Relaxed crystal structures

K2PdP2 (Cmcm), relaxed in PBE:
{"group": "Cmcm", "cell": {"a": 6.399, "b": 14.255, "c": 5.964}, "sites": [["K", "4c", 0, 0.4244, 0.25], ["K", "4c", 0, 0.7879, 0.25], ["Pd", "4a", 0, 0, 0], ["P", "8g", 0.1704, 0.1104, 0.25]]}

BaBe2P2 (I4/mmm), relaxed in PBE:
{"group": "I4/mmm", "cell": {"a": 3.75, "c": 12.823}, "sites": [["Ba", "2a", 0, 0, 0], ["Be", "4d", 0, 0.5, 0.25], ["P", "4e", 0, 0, 0.3466]]}

BaBe2P2 (P-3m1), relaxed in PBE:
{"group": "P-3m1", "cell": {"a": 3.863, "c": 7.273}, "sites": [["Ba", "1a", 0, 0, 0], ["Be", "2d", "1/3", "2/3", 0.6136], ["P", "2d", "1/3", "2/3", 0.3064]]}

SrBe2P2 (I4/mmm), relaxed in PBE:
{"group": "I4/mmm", "cell": {"a": 3.677, "c": 12.458}, "sites": [["Sr", "2a", 0, 0, 0], ["Be", "4d", 0, 0.5, 0.25], ["P", "4e", 0, 0, 0.3516]]}

Li2ZrP2 (P-3m1), relaxed in PBE:
{"group": "P-3m1", "cell": {"a": 3.858, "c": 6.602}, "sites": [["Zr", "1a", 0, 0, 0], ["Li", "2d", "1/3", "2/3", 0.6253], ["P", "2d", "1/3", "2/3", 0.2271]]}

Ba2BeP2 (Ibam), relaxed in PBE:
{"group": "Ibam", "cell": {"a": 6.694, "b": 13.114, "c": 6.125}, "sites": [["Be", "4a", 0, 0, 0.25], ["P", "8j", 0.1803, 0.0969, 0], ["Ba", "8j", 0.2006, 0.3622, 0]]}
